Relaxed structures: P63/mmc Hf(0001) on Cmc21 SrBi2Ta2O9(110)

8 cells of Hf(0001) on 1 of SrBi2Ta2O9(110), with [1-100] along [001]; the film is strained by +0.1% and −0.4% in the plane and +0.1% along its normal. The learned potential PET-MAD placed the film on the substrate, for up to three pairs of terminations. DFT then relaxed up to 6 Å on each side of the interface, with the rest of the substrate held and the rest of the film rigid, and the same atoms of each slab alone.

The strained slab of P63/mmc Hf(0001) alone (Hf40), relaxed in r2SCAN+rVV10:
40
Lattice="5.518 0 0 0 12.6828 0 0 0 23.04" pbc="T T F"
Hf 0.511 0.607 6.59
Hf 3.272 2.192 6.589
Hf 0.511 3.777 6.59
Hf 3.272 5.362 6.59
Hf 0.512 6.947 6.59
Hf 3.271 8.533 6.59
Hf 0.512 10.118 6.59
Hf 3.271 11.703 6.589
Hf 2.338 0.606 8.95
Hf 2.338 3.777 8.95
Hf 5.097 2.192 8.951
Hf 5.097 5.362 8.951
Hf 2.338 6.948 8.95
Hf 5.097 8.533 8.95
Hf 2.337 10.119 8.95
Hf 5.096 11.704 8.951
Hf 0.517 0.608 11.52
Hf 3.276 2.193 11.52
Hf 0.517 3.779 11.52
Hf 3.276 5.364 11.52
Hf 0.517 6.949 11.52
Hf 3.276 8.534 11.52
Hf 0.517 10.12 11.52
Hf 3.276 11.705 11.52
Hf 2.351 0.603 14.081
Hf 5.11 2.189 14.081
Hf 2.351 3.774 14.081
Hf 5.11 5.359 14.081
Hf 2.351 6.945 14.081
Hf 5.11 8.53 14.081
Hf 2.351 10.115 14.081
Hf 5.11 11.701 14.081
Hf 0.519 0.603 16.505
Hf 3.278 2.189 16.505
Hf 0.519 3.774 16.505
Hf 3.278 5.359 16.505
Hf 0.519 6.945 16.505
Hf 3.278 8.53 16.505
Hf 0.519 10.115 16.505
Hf 3.278 11.701 16.505

The interface (Bi16Hf40O72Sr8Ta16), relaxed in r2SCAN+rVV10:
152
Lattice="5.518 0 0 0 12.6828 0 0 0 48" pbc="T T F"
O 4.384 2.935 7.31
Bi 5.144 12.446 8.213
O 4.402 6.857 8.285
O 2.932 0.794 8.439
Ta 3.066 2.692 8.53
O 2.576 4.728 8.464
Sr 0.105 4.697 8.579
O 3.942 10.881 8.941
O 1.067 10.964 8.954
Ta 3.025 6.511 9.419
O 1.325 2.687 9.736
O 4.146 2.891 10.018
Bi 5.328 9.42 10.019
O 2.636 8.227 10.073
O 5.325 0.382 10.214
Bi 2.518 11.798 10.31
O 1.29 5.866 10.499
O 4.091 5.793 10.776
Ta 0.131 2.049 11.133
O 1.242 10.315 11.564
O 4.011 10.302 11.609
Sr 2.751 3.953 11.714
O 0.146 3.862 11.924
Ta 0.133 6.027 12.038
O 0.121 7.863 12.141
O 1.548 1.545 12.353
Bi 2.526 8.796 12.431
O 4.291 1.6 12.553
O 1.605 5.697 13.291
Bi 5.305 11.14 13.382
O 4.364 5.646 13.521
Ta 2.833 1.266 13.849
O 2.911 12.071 13.778
O 2.891 3.369 14.075
O 1.296 9.641 14.237
Sr 0.034 3.321 14.289
O 4.055 9.617 14.344
Ta 2.833 5.368 14.766
O 1.41 1.364 15.191
O 4.169 1.327 15.356
O 2.911 7.098 15.502
Bi 5.305 8.108 15.539
Bi 2.546 10.609 15.756
O 0.152 11.62 15.793
O 1.41 4.707 15.939
O 4.169 4.671 16.104
Ta 0.073 0.667 16.529
Sr 2.792 2.714 17.006
O 1.296 9.101 16.951
O 4.055 9.077 17.058
O 0.132 2.666 17.22
Ta 0.073 4.769 17.446
O 0.152 6.647 17.517
O 1.605 0.389 17.774
Bi 2.546 7.578 17.913
O 4.364 0.338 18.004
O 1.605 4.49 18.691
Bi 5.305 9.933 18.782
O 4.364 4.439 18.921
Ta 2.833 0.059 19.249
O 2.911 10.864 19.178
O 2.891 2.162 19.475
O 1.296 8.434 19.637
Sr 0.034 2.114 19.689
O 4.055 8.41 19.743
Ta 2.833 4.161 20.166
O 1.41 0.157 20.591
O 4.169 0.12 20.756
O 2.911 5.891 20.901
Bi 5.305 6.901 20.939
Bi 2.546 9.402 21.156
O 0.152 10.413 21.193
O 1.41 3.501 21.338
O 4.169 3.464 21.503
Ta 0.073 12.143 21.929
Sr 2.792 1.507 22.406
O 1.296 7.894 22.351
O 4.055 7.87 22.458
O 0.132 1.459 22.619
Ta 0.073 3.562 22.846
O 0.152 5.44 22.916
O 1.605 11.865 23.174
Bi 2.546 6.371 23.313
O 4.364 11.813 23.404
O 1.578 3.104 24.02
Bi 5.288 8.623 24.14
O 4.373 3.233 24.343
O 2.915 9.666 24.368
Ta 2.856 11.438 24.617
Sr 0.062 0.897 24.98
O 2.966 0.935 25.005
O 1.3 7.226 24.955
O 4.192 7.093 25.055
Ta 2.809 3.051 25.511
O 2.463 4.784 25.902
Bi 0.161 5.781 25.973
O 1.474 11.593 26.142
O 4.255 11.444 26.162
O 1.365 2.297 26.729
O 4.071 2.609 27.043
Ta 0.105 11.182 27.453
Sr 2.841 0.419 27.631
O 0.708 6.567 27.937
O 5.392 0.395 28.043
O 0.489 9.443 27.97
Ta 0.067 2.425 28.154
Bi 3.248 9.002 28.305
Bi 3.402 6.016 28.413
O 0.279 4.072 29.019
O 1.613 11.515 29.204
O 1.578 1.73 29.473
Hf 0.714 6.018 29.793
Hf 0.518 9.7 30.047
Hf 0.202 0.1 30.285
Hf 3.197 11.008 30.652
O 0.345 7.79 30.813
Hf 3.065 1.716 30.894
Hf 0.318 3.105 30.974
Hf 3.725 7.822 30.965
Hf 3.306 4.855 31.124
Hf 0.94 7.883 32.912
Hf 1.068 11.071 33.06
Hf 3.902 12.651 33.197
Hf 1.096 1.454 33.283
Hf 1.047 4.769 33.269
Hf 3.794 9.51 33.348
Hf 3.861 3.114 33.401
Hf 3.781 6.426 33.492
Hf 2.915 1.576 35.788
Hf 0.156 3.161 35.788
Hf 2.915 4.746 35.788
Hf 0.156 6.332 35.788
Hf 2.915 7.917 35.788
Hf 0.156 9.502 35.788
Hf 2.915 11.088 35.788
Hf 0.156 12.673 35.788
Hf 1.081 1.571 38.349
Hf 3.84 3.156 38.349
Hf 1.081 4.742 38.349
Hf 3.84 6.327 38.349
Hf 1.081 7.912 38.349
Hf 3.84 9.498 38.349
Hf 1.081 11.083 38.349
Hf 3.84 12.668 38.349
Hf 2.914 1.571 40.772
Hf 0.154 3.156 40.772
Hf 2.914 4.742 40.772
Hf 0.154 6.327 40.772
Hf 2.914 7.912 40.772
Hf 0.154 9.498 40.772
Hf 2.914 11.083 40.772
Hf 0.154 12.668 40.772

The interface (Bi16Hf40O72Sr8Ta16), relaxed in r2SCAN+rVV10:
152
Lattice="5.518 0 0 0 12.6828 0 0 0 48" pbc="T T F"
O 4.888 2.201 7.346
Bi 0.32 9.381 7.68
O 5.447 12.064 8.189
O 3.933 5.927 8.346
O 0.869 7.466 8.483
Ta 0.062 1.148 8.62
Sr 3.056 3.654 8.587
O 0.527 4.237 9.086
O 1.656 10.076 9.079
O 4.484 9.497 9.224
Ta 5.47 5.964 9.326
O 1.774 1.57 9.46
O 4.438 1.563 10.055
Bi 2.668 8.486 10.132
Bi 5.435 10.914 10.651
O 1.587 6.089 10.788
O 4.462 5.836 10.989
Ta 2.801 1.253 11.195
O 2.883 3.492 11.241
O 2.75 12.109 11.163
Sr 0.026 3.424 11.584
O 1.299 9.51 11.634
O 3.99 9.579 11.742
Ta 2.802 5.403 12.049
O 1.363 1.459 12.468
O 4.122 1.345 12.692
O 2.995 7.088 12.954
Bi 5.258 7.982 12.968
Bi 2.546 10.609 13.1
O 0.152 11.62 13.137
O 1.41 4.707 13.282
O 4.169 4.671 13.447
Ta 0.073 0.667 13.873
Sr 2.792 2.714 14.349
O 1.296 9.101 14.295
O 4.055 9.077 14.401
O 0.132 2.666 14.563
Ta 0.073 4.769 14.79
O 0.152 6.647 14.86
O 1.605 0.389 15.118
O 4.364 0.338 15.348
Bi 2.546 7.578 15.257
O 1.605 4.49 16.034
Bi 5.305 9.933 16.125
O 4.364 4.439 16.265
O 2.911 10.864 16.522
Ta 2.833 0.059 16.593
O 2.891 2.162 16.819
Sr 0.034 2.114 17.033
O 1.296 8.434 16.981
O 4.055 8.41 17.087
Ta 2.833 4.161 17.509
O 1.41 0.157 17.935
O 4.169 0.12 18.1
O 2.911 5.891 18.245
Bi 5.305 6.901 18.283
Bi 2.546 9.402 18.499
O 0.152 10.413 18.537
O 1.41 3.501 18.682
O 4.169 3.464 18.847
Ta 0.073 12.143 19.273
Sr 2.792 1.507 19.749
O 1.296 7.894 19.695
O 4.055 7.87 19.801
O 0.132 1.459 19.963
Ta 0.073 3.562 20.189
O 0.152 5.44 20.26
O 1.605 11.865 20.517
Bi 2.546 6.371 20.657
O 4.364 11.813 20.748
O 1.605 3.283 21.434
Bi 5.305 8.726 21.525
O 4.364 3.232 21.665
O 2.911 9.657 21.922
Ta 2.833 11.535 21.992
O 2.891 0.955 22.219
Sr 0.034 0.907 22.433
O 1.296 7.227 22.381
O 4.055 7.203 22.487
Ta 2.833 2.954 22.909
O 1.41 11.633 23.335
O 2.904 4.716 23.454
O 4.174 11.674 23.481
Bi 0.008 5.76 23.615
Bi 2.708 8.062 24.036
O 0.054 9.264 24.046
O 1.378 2.356 24.14
O 4.071 2.302 24.32
Ta 5.498 10.964 24.679
O 1.524 6.498 25.001
Sr 2.779 0.295 25.144
O 4.184 6.666 25.096
O 5.482 0.371 25.35
Ta 0.066 2.409 25.579
O 5.401 4.256 25.666
Bi 3.03 5.026 25.776
O 4.039 10.782 26.081
O 1.341 11.04 26.181
O 2.155 8.502 26.819
O 1.453 2.035 26.975
O 4.316 2.131 27.169
Ta 2.634 10.146 27.335
Sr 0.043 12.47 27.749
Bi 0.865 6.76 27.77
O 2.997 5.767 27.866
O 3.034 12.573 28.055
Ta 2.856 1.838 28.294
Bi 4.818 9.037 28.643
O 1.985 10.437 29.269
O 1.911 3.637 29.459
O 5.006 5.553 29.592
O 1.6 1.041 29.734
Hf 2.998 5.473 29.83
Hf 2.887 12.041 30.332
Hf 0.187 3.988 30.706
Hf 2.754 8.771 30.714
Hf 0.135 7.133 30.86
Hf 0.19 10.516 30.922
Hf 0.008 0.856 30.979
Hf 2.844 2.445 31.048
Hf 3.898 4.176 33.229
Hf 1.139 5.535 33.181
Hf 3.724 7.236 33.182
Hf 3.727 10.392 33.155
Hf 3.813 0.775 33.347
Hf 0.923 2.484 33.335
Hf 1.042 8.802 33.261
Hf 1.12 12.018 33.284
Hf 0.109 0.874 35.773
Hf 2.868 2.459 35.773
Hf 0.109 4.045 35.773
Hf 2.868 5.63 35.773
Hf 0.109 7.215 35.773
Hf 2.868 8.801 35.773
Hf 0.109 10.386 35.773
Hf 2.868 11.972 35.773
Hf 3.793 0.87 38.334
Hf 1.034 2.455 38.334
Hf 3.793 4.04 38.334
Hf 1.034 5.626 38.334
Hf 3.793 7.211 38.334
Hf 1.034 8.796 38.334
Hf 3.793 10.382 38.334
Hf 1.034 11.967 38.334
Hf 0.107 0.87 40.758
Hf 2.866 2.455 40.758
Hf 0.107 4.04 40.758
Hf 2.866 5.626 40.758
Hf 0.107 7.211 40.758
Hf 2.866 8.796 40.758
Hf 0.107 10.382 40.758
Hf 2.866 11.967 40.758
